Relaxed crystal structures

Bi4ZrSi5O18 (Pm), relaxed in HSE06:
{"group": "Pm", "cell": {"a": 6.646, "b": 9.915, "c": 6.812, "beta": 115.43}, "sites": [["Bi", "2c", 0, 0.2381, 0], ["Bi", "2c", 0.3392, 0.2801, 0.6771], ["Zr", "1a", 0.9932, 0, 0.5228], ["Si", "1a", 0.4337, 0, 0.395], ["Si", "1a", 0.5783, 0, 0.0263], ["Si", "1b", 0.4044, 0.5, 0.1455], ["Si", "1b", 0.7344, 0.5, 0.6258], ["Si", "1b", 0.8983, 0.5, 0.2857], ["O", "1a", 0.4031, 0, 0.1407], ["O", "1a", 0.6991, 0, 0.5412], ["O", "1a", 0.837, 0, 0.2038], ["O", "1b", 0.4876, 0.5, 0.4122], ["O", "1b", 0.6356, 0.5, 0.1167], ["O", "1b", 0.9249, 0.5, 0.537], ["O", "2c", 0.0161, 0.3631, 0.2653], ["O", "2c", 0.0811, 0.1664, 0.6984], ["O", "2c", 0.2725, 0.3652, 0.0217], ["O", "2c", 0.2921, 0.1263, 0.4285], ["O", "2c", 0.5576, 0.1382, 0.8934], ["O", "2c", 0.7494, 0.3646, 0.7629]]}

Bi4Si5O14(AsO4) (Pm), relaxed in HSE06:
{"group": "Pm", "cell": {"a": 6.785, "b": 9.769, "c": 6.881, "beta": 118.46}, "sites": [["Bi", "2c", 0, 0.2268, 0], ["Bi", "2c", 0.3347, 0.2641, 0.6609], ["Si", "1a", 0.448, 0, 0.383], ["Si", "1a", 0.6031, 0, 0.0435], ["Si", "1a", 0.9405, 0, 0.5295], ["Si", "1b", 0.7493, 0.5, 0.6264], ["Si", "1b", 0.882, 0.5, 0.2677], ["As", "1b", 0.3627, 0.5, 0.1248], ["O", "1a", 0.419, 0, 0.1317], ["O", "1a", 0.7147, 0, 0.5586], ["O", "1a", 0.8539, 0, 0.2621], ["O", "1b", 0.4902, 0.5, 0.4238], ["O", "1b", 0.6103, 0.5, 0.1003], ["O", "1b", 0.9212, 0.5, 0.5226], ["O", "2c", 0.0015, 0.3623, 0.2447], ["O", "2c", 0.0762, 0.1369, 0.6513], ["O", "2c", 0.2716, 0.3377, 0.9846], ["O", "2c", 0.3277, 0.138, 0.4012], ["O", "2c", 0.5895, 0.1369, 0.906], ["O", "2c", 0.7672, 0.3618, 0.761]]}

Bi4CrSi5O18 (Pm), relaxed in HSE06:
{"group": "Pm", "cell": {"a": 6.86, "b": 9.674, "c": 6.882, "beta": 118.98}, "sites": [["Bi", "2c", 0, 0.2337, 0], ["Bi", "2c", 0.3358, 0.2722, 0.6602], ["Cr", "1a", 0.4566, 0, 0.0474], ["Si", "1a", 0.6065, 0, 0.5532], ["Si", "1a", 0.9565, 0, 0.4071], ["Si", "1b", 0.3871, 0.5, 0.2701], ["Si", "1b", 0.7301, 0.5, 0.1214], ["Si", "1b", 0.8743, 0.5, 0.6095], ["O", "1a", 0.4249, 0, 0.2904], ["O", "1a", 0.7486, 0, 0.1523], ["O", "1a", 0.8588, 0, 0.5817], ["O", "1b", 0.4774, 0.5, 0.0908], ["O", "1b", 0.6051, 0.5, 0.5209], ["O", "1b", 0.9058, 0.5, 0.3876], ["O", "2c", 0.0927, 0.1396, 0.4243], ["O", "2c", 0.2499, 0.3611, 0.2545], ["O", "2c", 0.3226, 0.1502, 0.9158], ["O", "2c", 0.5908, 0.1384, 0.6779], ["O", "2c", 0.7471, 0.3613, 0.0009], ["O", "2c", 0.9949, 0.3617, 0.7456]]}

Bi4WSi5O18 (Pm), relaxed in r2SCAN:
{"group": "Pm", "cell": {"a": 6.735, "b": 9.714, "c": 6.816, "beta": 117.42}, "sites": [["Bi", "2c", 0, 0.2294, 0], ["Bi", "2c", 0.3406, 0.2856, 0.6722], ["W", "1a", 0.9845, 0, 0.5285], ["Si", "1a", 0.4507, 0, 0.4101], ["Si", "1a", 0.5814, 0, 0.0323], ["Si", "1b", 0.3973, 0.5, 0.137], ["Si", "1b", 0.7355, 0.5, 0.6229], ["Si", "1b", 0.8907, 0.5, 0.279], ["O", "1a", 0.4206, 0, 0.1542], ["O", "1a", 0.716, 0, 0.5802], ["O", "1a", 0.8477, 0, 0.2163], ["O", "1b", 0.4845, 0.5, 0.4059], ["O", "1b", 0.6245, 0.5, 0.1054], ["O", "1b", 0.9212, 0.5, 0.5334], ["O", "2c", 0.0106, 0.3605, 0.2624], ["O", "2c", 0.074, 0.1675, 0.6854], ["O", "2c", 0.2639, 0.3619, 0.0145], ["O", "2c", 0.311, 0.133, 0.427], ["O", "2c", 0.5634, 0.1417, 0.9028], ["O", "2c", 0.7476, 0.3618, 0.7596]]}

Bi4ZrSi5O18 (Pm), relaxed in r2SCAN:
{"group": "Pm", "cell": {"a": 6.585, "b": 9.835, "c": 6.783, "beta": 115.3}, "sites": [["Bi", "2c", 0, 0.2309, 0], ["Bi", "2c", 0.3403, 0.2877, 0.6805], ["Zr", "1a", 0.01, 0, 0.5216], ["Si", "1a", 0.4398, 0, 0.3996], ["Si", "1a", 0.5796, 0, 0.0258], ["Si", "1b", 0.4068, 0.5, 0.1457], ["Si", "1b", 0.739, 0.5, 0.6286], ["Si", "1b", 0.9049, 0.5, 0.2871], ["O", "1a", 0.4032, 0, 0.1416], ["O", "1a", 0.7068, 0, 0.5426], ["O", "1a", 0.8416, 0, 0.201], ["O", "1b", 0.4904, 0.5, 0.4134], ["O", "1b", 0.6406, 0.5, 0.1166], ["O", "1b", 0.9326, 0.5, 0.5407], ["O", "2c", 0.024, 0.3614, 0.2692], ["O", "2c", 0.0816, 0.1682, 0.7007], ["O", "2c", 0.2756, 0.3637, 0.0206], ["O", "2c", 0.2922, 0.1259, 0.4328], ["O", "2c", 0.5605, 0.1399, 0.8937], ["O", "2c", 0.7507, 0.3634, 0.7648]]}

Bi4SbSi5O18 (Pm), relaxed in HSE06:
{"group": "Pm", "cell": {"a": 6.803, "b": 9.964, "c": 6.865, "beta": 117.76}, "sites": [["Bi", "2c", 0, 0.2427, 0], ["Bi", "2c", 0.3316, 0.2755, 0.6596], ["Sb", "1a", 0.9738, 0, 0.5358], ["Si", "1a", 0.4359, 0, 0.3907], ["Si", "1a", 0.5716, 0, 0.025], ["Si", "1b", 0.3968, 0.5, 0.1377], ["Si", "1b", 0.7305, 0.5, 0.6215], ["Si", "1b", 0.8864, 0.5, 0.2814], ["O", "1a", 0.4054, 0, 0.1379], ["O", "1a", 0.7012, 0, 0.5607], ["O", "1a", 0.8315, 0, 0.2157], ["O", "1b", 0.482, 0.5, 0.4049], ["O", "1b", 0.622, 0.5, 0.1085], ["O", "1b", 0.9141, 0.5, 0.5323], ["O", "2c", 0.0062, 0.3649, 0.2619], ["O", "2c", 0.0533, 0.1802, 0.6731], ["O", "2c", 0.2619, 0.3659, 0.0166], ["O", "2c", 0.3118, 0.1345, 0.4121], ["O", "2c", 0.5474, 0.1365, 0.8908], ["O", "2c", 0.7449, 0.366, 0.7598]]}

Bi4HfSi5O18 (Pm), relaxed in HSE06:
{"group": "Pm", "cell": {"a": 6.62, "b": 9.911, "c": 6.808, "beta": 115.34}, "sites": [["Bi", "2c", 0, 0.2372, 0], ["Bi", "2c", 0.3398, 0.2806, 0.6791], ["Hf", "1a", 0.9966, 0, 0.5227], ["Si", "1a", 0.4358, 0, 0.3969], ["Si", "1a", 0.5803, 0, 0.0278], ["Si", "1b", 0.4054, 0.5, 0.1455], ["Si", "1b", 0.7356, 0.5, 0.6261], ["Si", "1b", 0.9007, 0.5, 0.2863], ["O", "1a", 0.4042, 0, 0.1422], ["O", "1a", 0.7021, 0, 0.5413], ["O", "1a", 0.8396, 0, 0.2046], ["O", "1b", 0.4885, 0.5, 0.4122], ["O", "1b", 0.6376, 0.5, 0.117], ["O", "1b", 0.9274, 0.5, 0.5378], ["O", "2c", 0.0185, 0.3629, 0.2661], ["O", "2c", 0.0818, 0.1656, 0.6994], ["O", "2c", 0.2736, 0.3651, 0.0213], ["O", "2c", 0.2925, 0.1255, 0.4314], ["O", "2c", 0.5599, 0.1384, 0.895], ["O", "2c", 0.7502, 0.3645, 0.7631]]}

Bi4Si5CO18 (Pm), relaxed in HSE06:
{"group": "Pm", "cell": {"a": 6.676, "b": 9.454, "c": 6.828, "beta": 118.66}, "sites": [["Bi", "2c", 0, 0.2396, 0], ["Bi", "2c", 0.331, 0.2752, 0.6594], ["Si", "1a", 0.4407, 0, 0.3837], ["Si", "1a", 0.6022, 0, 0.0452], ["Si", "1a", 0.9403, 0, 0.5375], ["Si", "1b", 0.4154, 0.5, 0.1181], ["Si", "1b", 0.7409, 0.5, 0.5898], ["C", "1b", 0.8896, 0.5, 0.2655], ["O", "1a", 0.4127, 0, 0.1313], ["O", "1a", 0.7104, 0, 0.5648], ["O", "1a", 0.8554, 0, 0.269], ["O", "1b", 0.4822, 0.5, 0.3798], ["O", "1b", 0.6566, 0.5, 0.106], ["O", "1b", 0.9197, 0.5, 0.4879], ["O", "2c", 0.0776, 0.1414, 0.6626], ["O", "2c", 0.2733, 0.3602, 0.9916], ["O", "2c", 0.3179, 0.1427, 0.4001], ["O", "2c", 0.5901, 0.1421, 0.9086], ["O", "2c", 0.7577, 0.3596, 0.7291], ["O", "2c", 0.9932, 0.3793, 0.2497]]}

Bi4MnSi5O18 (Pm), relaxed in HSE06:
{"group": "Pm", "cell": {"a": 6.87, "b": 9.6, "c": 6.899, "beta": 119.76}, "sites": [["Bi", "2c", 0, 0.23, 0], ["Bi", "2c", 0.3389, 0.2742, 0.6543], ["Mn", "1a", 0.4573, 0, 0.0447], ["Si", "1a", 0.5937, 0, 0.5374], ["Si", "1a", 0.9501, 0, 0.3905], ["Si", "1b", 0.3907, 0.5, 0.2702], ["Si", "1b", 0.7337, 0.5, 0.1232], ["Si", "1b", 0.8809, 0.5, 0.6132], ["O", "1a", 0.3969, 0, 0.2787], ["O", "1a", 0.7539, 0, 0.1276], ["O", "1a", 0.8411, 0, 0.5539], ["O", "1b", 0.4806, 0.5, 0.0919], ["O", "1b", 0.6106, 0.5, 0.5229], ["O", "1b", 0.9119, 0.5, 0.3913], ["O", "2c", 0.001, 0.3605, 0.7497], ["O", "2c", 0.0899, 0.1414, 0.4205], ["O", "2c", 0.2537, 0.3601, 0.2564], ["O", "2c", 0.3323, 0.1506, 0.9179], ["O", "2c", 0.5909, 0.14, 0.669], ["O", "2c", 0.7497, 0.3604, 0.0018]]}

Bi4MoSi5O18 (Pm), relaxed in HSE06:
{"group": "Pm", "cell": {"a": 6.81, "b": 9.784, "c": 6.844, "beta": 117.35}, "sites": [["Bi", "2c", 0, 0.2364, 0], ["Bi", "2c", 0.3406, 0.2775, 0.6687], ["Mo", "1a", 0.9742, 0, 0.5316], ["Si", "1a", 0.4432, 0, 0.3991], ["Si", "1a", 0.5791, 0, 0.0323], ["Si", "1b", 0.3964, 0.5, 0.1371], ["Si", "1b", 0.7317, 0.5, 0.6196], ["Si", "1b", 0.8845, 0.5, 0.2768], ["O", "1a", 0.4121, 0, 0.1447], ["O", "1a", 0.7045, 0, 0.5667], ["O", "1a", 0.8375, 0, 0.2217], ["O", "1b", 0.4833, 0.5, 0.405], ["O", "1b", 0.6208, 0.5, 0.1057], ["O", "1b", 0.9139, 0.5, 0.5288], ["O", "2c", 0.0032, 0.3622, 0.2577], ["O", "2c", 0.079, 0.1635, 0.6858], ["O", "2c", 0.2622, 0.3635, 0.0161], ["O", "2c", 0.3103, 0.1333, 0.4199], ["O", "2c", 0.5609, 0.1394, 0.8999], ["O", "2c", 0.7474, 0.3628, 0.7572]]}
